Relaxed structures from a DFT study of Mn on Ga's site at the P core of the 30° Shockley partial in GaP (F-43m)

They can include metastable forms and reference structures, such as a clean host or a free molecule. Learned potentials proposed many of the starting structures, and made any amorphous part.

The host after the guest has left (288 Ga and 288 P atoms), relaxed in r2SCAN:
576
Lattice="20.6184 -18.908 0.9328 19.5518 18.908 -0.8187 0 0 15.4207" pbc="T T T"
P 12.014 9.047 -0.344
Ga 27.62 9.828 -0.274
P 16.532 5.897 -0.174
Ga 25.439 6.671 -0.196
P 18.739 9.033 -0.155
P 25.41 9.028 -0.2
Ga 14.259 9.825 -0.223
P 14.285 12.19 -0.197
P 21.068 2.742 -0.066
Ga 16.597 3.54 -0.11
Ga 23.285 3.529 -0.091
P 23.221 5.887 -0.144
Ga 18.764 6.675 -0.143
Ga 20.966 9.815 -0.15
P 20.968 12.175 -0.116
Ga 16.528 12.971 -0.125
Ga 23.189 12.958 -0.143
P 23.211 15.318 -0.07
Ga 21.178 0.384 0.045
P 16.592 15.332 -0.041
Ga 18.833 16.133 -0.016
P 12.471 -0.442 0.143
Ga 14.626 0.397 0.054
Ga 25.827 -2.746 0.229
Ga 12.492 -2.809 0.279
P 28.167 -6.67 0.388
P 30.426 -3.449 0.388
Ga 10.314 -6.06 0.453
Ga 30.407 -5.835 0.48
P 10.345 -3.744 0.458
P 8.068 -6.738 0.572
Ga 5.863 -2.79 0.69
Ga 32.694 -2.701 0.826
P 5.907 -0.412 0.825
Ga 3.759 0.424 0.931
P 39.645 -0.407 1.062
Ga 37.441 0.396 1.12
P 32.869 -0.356 1.231
P 4.059 2.773 1.157
Ga 6.328 3.544 1.22
P 6.384 5.906 1.32
Ga 33.163 3.602 1.443
P 33.199 5.952 1.478
Ga 8.638 6.664 1.5
P 9.214 -0.602 1.619
P 10.984 2.697 1.625
P 30.952 2.885 1.61
Ga 28.758 6.728 1.612
P 28.742 9.075 1.633
Ga 10.893 9.861 1.559
Ga 13.212 3.532 1.733
P 13.16 5.893 1.659
P 26.558 5.901 1.723
Ga 15.4 6.678 1.739
P 15.385 9.04 1.718
Ga 24.3 9.81 1.737
P 17.722 2.747 1.841
P 24.404 2.746 1.839
Ga 19.947 3.53 1.85
Ga 26.614 3.538 1.776
P 19.883 5.888 1.793
Ga 22.107 6.67 1.784
P 22.078 9.029 1.774
Ga 17.621 9.821 1.77
P 17.636 12.182 1.805
P 24.294 12.168 1.767
Ga 19.867 12.969 1.823
P 28.886 -0.392 1.88
Ga 24.534 0.387 1.936
P 19.918 15.33 1.904
Ga 22.144 16.13 1.886
P 15.648 -0.4 2.035
P 22.321 -0.404 1.973
Ga 11.305 0.374 1.997
Ga 17.86 0.392 1.992
P 18.011 -16.143 2.123
Ga 20.233 -15.344 2.091
P 20.232 -3.544 2.108
Ga 15.776 -2.758 2.134
Ga 22.456 -2.761 2.11
P 20.295 -12.983 2.166
Ga 15.862 -12.183 2.223
Ga 22.526 -12.197 2.176
P 15.866 -9.826 2.246
P 22.549 -9.835 2.203
Ga 24.784 -9.052 2.246
Ga 18.087 -9.044 2.204
P 18.065 -6.686 2.188
P 24.777 -6.69 2.22
Ga 20.289 -5.903 2.172
P 13.571 -3.562 2.224
P 26.972 -3.536 2.198
Ga 29.205 -2.71 2.238
Ga 30.94 0.626 2.243
Ga 13.611 -5.922 2.265
Ga 27.013 -5.897 2.289
Ga 9.189 -2.891 2.31
P 29.278 -9.863 2.392
Ga 11.417 -9.076 2.373
P 11.403 -6.726 2.401
P 31.533 -6.666 2.443
Ga 6.956 -5.961 2.513
P 6.974 -3.609 2.564
Ga 7.214 0.391 2.633
Ga 33.785 -5.91 2.652
P 33.839 -3.548 2.736
Ga 36.104 -2.777 2.827
P 2.733 -0.408 2.863
Ga 0.535 0.403 2.92
P 36.339 -0.418 3.03
Ga 34.145 0.362 3.127
P 7.499 2.711 3.135
P 34.248 2.753 3.328
Ga 32.096 6.72 3.426
Ga 9.778 3.447 3.478
Ga 29.885 3.694 3.55
P 9.773 5.837 3.459
P 29.857 6.018 3.54
P 12.014 9.044 3.513
Ga 12.012 6.665 3.561
Ga 14.257 9.829 3.634
Ga 27.631 9.833 3.578
P 14.348 2.742 3.703
P 27.726 2.756 3.697
Ga 16.587 3.53 3.749
P 16.527 5.89 3.682
P 23.228 5.89 3.709
Ga 18.76 6.672 3.713
Ga 25.446 6.68 3.656
P 18.74 9.033 3.699
P 25.416 9.039 3.654
Ga 20.969 9.817 3.706
P 14.277 12.196 3.661
P 20.979 12.18 3.738
Ga 16.52 12.971 3.734
Ga 23.204 12.969 3.711
Ga 27.801 0.373 3.825
P 21.073 2.744 3.786
Ga 23.288 3.53 3.761
P 16.575 15.332 3.824
P 23.257 15.334 3.782
Ga 18.814 16.131 3.844
P 19.002 -0.402 3.911
P 25.604 -0.405 3.903
Ga 14.473 0.392 3.933
Ga 21.208 0.387 3.891
P 21.332 -16.138 4.013
Ga 23.57 -15.34 4.024
Ga 19.113 -2.759 4.026
P 12.23 -0.417 4.042
Ga 16.903 -15.349 4.067
P 16.961 -12.984 4.135
P 23.64 -12.979 4.107
Ga 19.182 -12.195 4.101
P 19.198 -9.833 4.129
Ga 21.425 -9.049 4.127
P 21.409 -6.688 4.109
Ga 16.952 -5.907 4.117
Ga 23.641 -5.908 4.133
P 16.9 -3.549 4.058
P 23.586 -3.549 4.06
Ga 12.439 -2.772 4.139
Ga 25.816 -2.755 4.092
Ga 25.882 -12.199 4.17
P 25.915 -9.832 4.187
Ga 14.757 -9.052 4.186
P 14.737 -6.697 4.177
P 28.171 -6.666 4.242
P 30.44 -3.444 4.238
P 12.545 -9.845 4.269
Ga 28.159 -9.044 4.293
Ga 10.259 -5.903 4.317
Ga 30.412 -5.832 4.333
P 10.221 -3.511 4.329
P 8.06 -6.72 4.428
Ga 5.935 -2.79 4.539
P 6.187 -0.422 4.635
Ga 32.731 -2.732 4.669
Ga 31.009 0.624 4.723
Ga 3.94 0.397 4.753
P 39.58 -0.408 4.934
Ga 37.379 0.398 5.003
P 4.089 2.76 5.002
P 33.06 -0.412 5.076
Ga 6.346 3.533 5.061
P 6.394 5.9 5.163
Ga 33.185 3.608 5.279
P 33.207 5.956 5.335
Ga 8.643 6.664 5.348
P 30.988 2.87 5.427
Ga 10.893 9.863 5.413
P 10.942 2.674 5.506
P 13.149 5.877 5.519
Ga 28.753 6.735 5.491
P 28.74 9.08 5.496
Ga 13.192 3.508 5.598
Ga 26.605 3.542 5.612
P 19.885 5.888 5.646
P 26.554 5.904 5.579
Ga 15.392 6.669 5.594
Ga 22.109 6.668 5.636
P 15.382 9.034 5.571
P 22.077 9.027 5.629
Ga 17.62 9.816 5.624
Ga 24.298 9.806 5.593
P 24.288 12.162 5.628
P 29.064 -0.341 5.726
P 17.727 2.747 5.693
P 24.397 2.746 5.695
Ga 19.95 3.53 5.703
P 17.638 12.178 5.656
Ga 19.869 12.968 5.673
P 19.925 15.33 5.748
Ga 22.151 16.135 5.725
P 15.67 -0.405 5.831
P 22.299 -0.406 5.844
Ga 17.875 0.392 5.813
Ga 24.502 0.387 5.816
Ga 20.222 -15.342 5.949
P 17.997 -16.141 5.982
P 20.291 -12.981 6.022
Ga 22.521 -12.19 6.033
P 18.064 -6.685 6.049
Ga 20.287 -5.904 6.031
P 13.574 -3.567 6.045
P 20.228 -3.545 5.969
Ga 15.778 -2.763 5.973
Ga 22.451 -2.762 5.969
Ga 11.175 0.366 6.047
Ga 15.867 -12.18 6.078
P 15.868 -9.824 6.106
P 22.549 -9.828 6.058
Ga 18.088 -9.044 6.062
Ga 24.786 -9.045 6.103
P 24.784 -6.681 6.075
Ga 13.615 -5.926 6.104
Ga 27.023 -5.884 6.143
P 26.994 -3.518 6.05
Ga 29.233 -2.677 6.087
P 29.28 -9.864 6.244
Ga 11.417 -9.08 6.196
P 11.406 -6.731 6.192
P 31.53 -6.665 6.3
Ga 6.95 -5.973 6.38
Ga 9.157 -2.888 6.379
Ga 33.781 -5.907 6.518
P 6.949 -3.625 6.458
P 33.826 -3.544 6.614
Ga 36.087 -2.765 6.694
P 2.765 -0.401 6.652
Ga 0.561 0.404 6.726
Ga 7.083 0.41 6.687
P 36.269 -0.402 6.927
P 7.461 2.739 7.013
P 9.156 -0.596 7.065
Ga 34.058 0.42 7.05
P 34.235 2.785 7.195
Ga 9.755 3.467 7.347
P 9.765 5.849 7.317
Ga 32.088 6.726 7.28
Ga 29.892 3.591 7.384
P 29.872 5.95 7.386
Ga 12.009 6.669 7.417
P 12.014 9.047 7.367
Ga 27.62 9.828 7.436
P 27.708 2.773 7.542
P 16.532 5.897 7.536
Ga 25.439 6.671 7.515
P 25.41 9.028 7.511
Ga 14.259 9.825 7.488
P 14.285 12.191 7.513
Ga 27.877 0.42 7.617
P 14.371 2.742 7.556
P 21.068 2.742 7.644
Ga 16.597 3.54 7.6
Ga 23.285 3.529 7.619
P 23.221 5.887 7.566
Ga 18.764 6.675 7.567
P 18.739 9.033 7.555
Ga 20.966 9.815 7.561
P 20.968 12.175 7.595
Ga 16.528 12.971 7.585
Ga 23.189 12.958 7.567
P 23.211 15.318 7.64
P 25.663 -0.393 7.729
P 16.592 15.332 7.669
Ga 18.833 16.133 7.694
P 18.963 -0.4 7.774
Ga 14.626 0.397 7.764
Ga 21.178 0.384 7.755
P 21.34 -16.138 7.858
Ga 16.902 -15.345 7.93
Ga 23.579 -15.343 7.867
P 16.883 -3.544 7.915
P 23.595 -3.543 7.913
Ga 19.1 -2.757 7.883
Ga 25.826 -2.746 7.94
P 12.471 -0.442 7.853
P 16.96 -12.982 7.993
P 23.643 -12.982 7.953
Ga 19.182 -12.194 7.959
Ga 25.887 -12.208 8.018
P 19.201 -9.832 7.985
P 25.915 -9.839 8.04
Ga 14.746 -9.049 8.042
Ga 21.428 -9.047 7.984
P 14.722 -6.691 8.035
P 21.415 -6.687 7.964
Ga 16.941 -5.903 7.974
Ga 23.646 -5.903 7.987
Ga 12.492 -2.809 7.99
P 12.525 -9.825 8.124
Ga 28.158 -9.049 8.147
P 28.167 -6.67 8.098
P 30.425 -3.449 8.098
Ga 10.315 -6.06 8.163
Ga 30.407 -5.835 8.191
P 10.345 -3.745 8.169
P 8.068 -6.739 8.283
Ga 5.863 -2.79 8.401
Ga 32.693 -2.702 8.537
P 5.908 -0.412 8.536
Ga 3.759 0.424 8.641
P 39.644 -0.407 8.772
Ga 37.44 0.396 8.83
P 32.868 -0.357 8.941
P 4.059 2.773 8.867
Ga 6.328 3.544 8.931
P 6.384 5.906 9.03
Ga 33.162 3.601 9.154
P 33.199 5.951 9.189
Ga 8.638 6.664 9.211
P 9.214 -0.602 9.329
P 10.984 2.697 9.336
P 30.951 2.883 9.321
Ga 28.758 6.728 9.322
P 28.742 9.074 9.343
Ga 10.893 9.861 9.269
Ga 13.212 3.532 9.443
P 13.16 5.893 9.369
P 26.558 5.901 9.434
Ga 15.4 6.678 9.449
P 15.385 9.04 9.428
Ga 24.3 9.81 9.447
P 24.404 2.746 9.55
Ga 26.614 3.538 9.487
P 19.883 5.888 9.503
Ga 22.107 6.67 9.494
P 22.078 9.029 9.484
Ga 17.621 9.821 9.48
P 17.636 12.182 9.515
P 24.294 12.168 9.477
Ga 19.867 12.969 9.533
P 28.885 -0.393 9.589
Ga 24.534 0.387 9.647
P 17.722 2.747 9.551
Ga 19.947 3.53 9.56
P 19.918 15.331 9.614
Ga 22.144 16.13 9.596
P 15.648 -0.4 9.745
P 22.321 -0.404 9.683
Ga 11.305 0.374 9.708
Ga 17.86 0.392 9.702
P 18.011 -16.143 9.833
Ga 20.233 -15.344 9.801
P 20.232 -3.544 9.818
Ga 15.776 -2.759 9.845
Ga 22.456 -2.761 9.82
P 20.295 -12.983 9.876
Ga 15.862 -12.183 9.933
Ga 22.526 -12.197 9.887
P 22.548 -9.835 9.914
Ga 18.087 -9.045 9.915
P 18.065 -6.686 9.899
P 24.777 -6.69 9.93
Ga 20.289 -5.903 9.883
P 13.571 -3.562 9.934
P 26.972 -3.536 9.908
Ga 29.204 -2.71 9.948
P 15.866 -9.827 9.957
Ga 24.784 -9.052 9.957
Ga 13.611 -5.922 9.975
Ga 27.013 -5.897 9.999
Ga 9.189 -2.89 10.021
Ga 30.938 0.624 9.953
P 29.278 -9.863 10.102
Ga 11.417 -9.076 10.083
P 11.403 -6.726 10.111
P 31.533 -6.666 10.153
Ga 6.956 -5.961 10.224
P 6.974 -3.609 10.275
Ga 7.214 0.392 10.343
Ga 33.785 -5.91 10.363
P 33.838 -3.548 10.446
Ga 36.104 -2.777 10.538
P 2.734 -0.408 10.573
Ga 0.535 0.403 10.63
P 36.338 -0.418 10.74
Ga 34.144 0.362 10.838
P 7.499 2.711 10.846
P 34.248 2.753 11.039
Ga 32.096 6.72 11.137
Ga 9.779 3.447 11.188
P 9.773 5.837 11.17
P 12.014 9.044 11.223
Ga 29.886 3.694 11.26
P 29.857 6.018 11.251
Ga 12.012 6.665 11.272
Ga 14.257 9.829 11.344
Ga 27.631 9.833 11.288
P 14.348 2.742 11.413
P 27.726 2.756 11.407
P 16.526 5.89 11.392
P 23.228 5.89 11.419
Ga 18.76 6.672 11.424
Ga 25.446 6.68 11.367
P 18.74 9.033 11.41
P 25.416 9.039 11.365
Ga 20.969 9.817 11.416
P 14.278 12.196 11.371
P 20.979 12.18 11.448
Ga 16.52 12.971 11.445
Ga 23.204 12.968 11.422
Ga 27.802 0.373 11.535
P 21.073 2.744 11.497
Ga 16.586 3.53 11.459
Ga 23.288 3.53 11.472
P 16.575 15.332 11.534
P 23.257 15.334 11.492
P 19.002 -0.402 11.621
P 25.604 -0.405 11.613
Ga 14.473 0.392 11.643
Ga 21.208 0.387 11.601
Ga 18.814 16.131 11.554
P 21.332 -16.138 11.723
Ga 23.57 -15.34 11.735
Ga 19.113 -2.759 11.737
Ga 16.903 -15.349 11.777
P 16.96 -12.984 11.845
P 23.64 -12.98 11.817
Ga 19.182 -12.195 11.812
P 19.197 -9.833 11.839
Ga 21.425 -9.049 11.838
P 21.409 -6.688 11.819
Ga 16.952 -5.907 11.828
Ga 23.641 -5.908 11.843
P 16.9 -3.549 11.768
P 23.586 -3.549 11.77
Ga 12.439 -2.772 11.849
Ga 25.816 -2.756 11.803
P 12.23 -0.418 11.752
Ga 25.882 -12.199 11.881
P 25.915 -9.832 11.898
Ga 14.757 -9.052 11.896
P 14.737 -6.697 11.887
P 30.441 -3.443 11.948
P 12.545 -9.845 11.979
Ga 28.159 -9.044 12.003
P 28.171 -6.666 11.953
Ga 10.259 -5.903 12.027
Ga 30.412 -5.832 12.043
P 10.221 -3.511 12.039
P 8.06 -6.72 12.138
Ga 5.935 -2.79 12.249
P 6.188 -0.422 12.345
Ga 32.731 -2.732 12.38
Ga 31.01 0.624 12.432
Ga 3.941 0.397 12.463
P 39.58 -0.408 12.644
Ga 37.38 0.398 12.714
P 4.09 2.76 12.713
P 33.061 -0.412 12.787
Ga 6.346 3.533 12.771
P 6.394 5.9 12.874
Ga 33.185 3.608 12.99
P 33.207 5.956 13.045
P 30.989 2.869 13.138
Ga 8.643 6.664 13.059
Ga 10.893 9.863 13.124
P 10.942 2.674 13.216
P 13.149 5.877 13.229
Ga 28.753 6.736 13.201
P 28.74 9.08 13.206
Ga 13.192 3.508 13.308
Ga 26.605 3.542 13.323
P 26.554 5.904 13.289
Ga 15.392 6.669 13.304
Ga 22.109 6.668 13.347
P 15.382 9.033 13.281
P 22.077 9.027 13.339
Ga 17.62 9.816 13.334
Ga 24.298 9.806 13.303
P 24.288 12.162 13.338
P 29.065 -0.341 13.437
P 17.727 2.747 13.403
P 24.397 2.746 13.406
Ga 19.95 3.53 13.413
P 19.885 5.888 13.357
P 17.638 12.178 13.366
Ga 19.869 12.968 13.383
Ga 22.151 16.135 13.436
P 15.67 -0.405 13.542
Ga 17.875 0.392 13.523
Ga 24.502 0.387 13.527
P 19.925 15.33 13.458
P 22.299 -0.406 13.554
P 17.997 -16.141 13.692
Ga 20.223 -15.342 13.66
P 20.291 -12.981 13.732
Ga 22.521 -12.19 13.743
Ga 20.287 -5.904 13.741
P 20.228 -3.545 13.679
Ga 15.778 -2.763 13.684
Ga 22.451 -2.762 13.679
Ga 15.868 -12.18 13.788
P 15.868 -9.824 13.817
P 22.549 -9.828 13.769
Ga 18.088 -9.044 13.773
Ga 24.786 -9.045 13.814
P 18.064 -6.685 13.759
P 24.784 -6.681 13.785
Ga 13.615 -5.926 13.815
P 13.574 -3.567 13.756
P 26.995 -3.518 13.761
Ga 29.234 -2.677 13.797
Ga 11.174 0.366 13.757
Ga 11.417 -9.079 13.906
P 11.406 -6.73 13.902
Ga 27.024 -5.884 13.853
P 29.28 -9.864 13.955
P 31.53 -6.664 14.01
Ga 6.95 -5.973 14.09
Ga 9.157 -2.887 14.088
Ga 33.781 -5.908 14.228
P 6.949 -3.625 14.168
P 33.826 -3.544 14.325
Ga 36.087 -2.766 14.405
P 2.765 -0.401 14.363
Ga 0.561 0.404 14.436
Ga 7.083 0.41 14.397
P 36.27 -0.402 14.638
P 7.461 2.739 14.723
P 9.155 -0.595 14.776
Ga 34.059 0.42 14.761
P 34.236 2.785 14.906
P 9.765 5.849 15.028
Ga 32.088 6.726 14.99
Ga 9.755 3.467 15.057
Ga 29.893 3.591 15.095
P 29.872 5.95 15.097
Ga 12.008 6.669 15.127
Ga 27.878 0.42 15.329
P 14.371 2.742 15.266
P 27.708 2.773 15.252
P 25.664 -0.393 15.44
P 18.963 -0.4 15.484
P 21.34 -16.138 15.569
Ga 16.903 -15.345 15.64
Ga 23.579 -15.343 15.577
P 16.883 -3.544 15.626
P 23.596 -3.543 15.623
Ga 19.1 -2.757 15.593
P 16.961 -12.981 15.703
P 23.643 -12.982 15.664
Ga 19.183 -12.194 15.67
Ga 25.887 -12.208 15.729
P 19.201 -9.832 15.695
Ga 21.428 -9.047 15.694
P 14.722 -6.69 15.745
P 21.415 -6.686 15.674
Ga 16.941 -5.903 15.685
Ga 23.646 -5.903 15.697
P 12.525 -9.825 15.835
P 25.916 -9.839 15.751
Ga 14.747 -9.049 15.752
Ga 28.158 -9.048 15.857
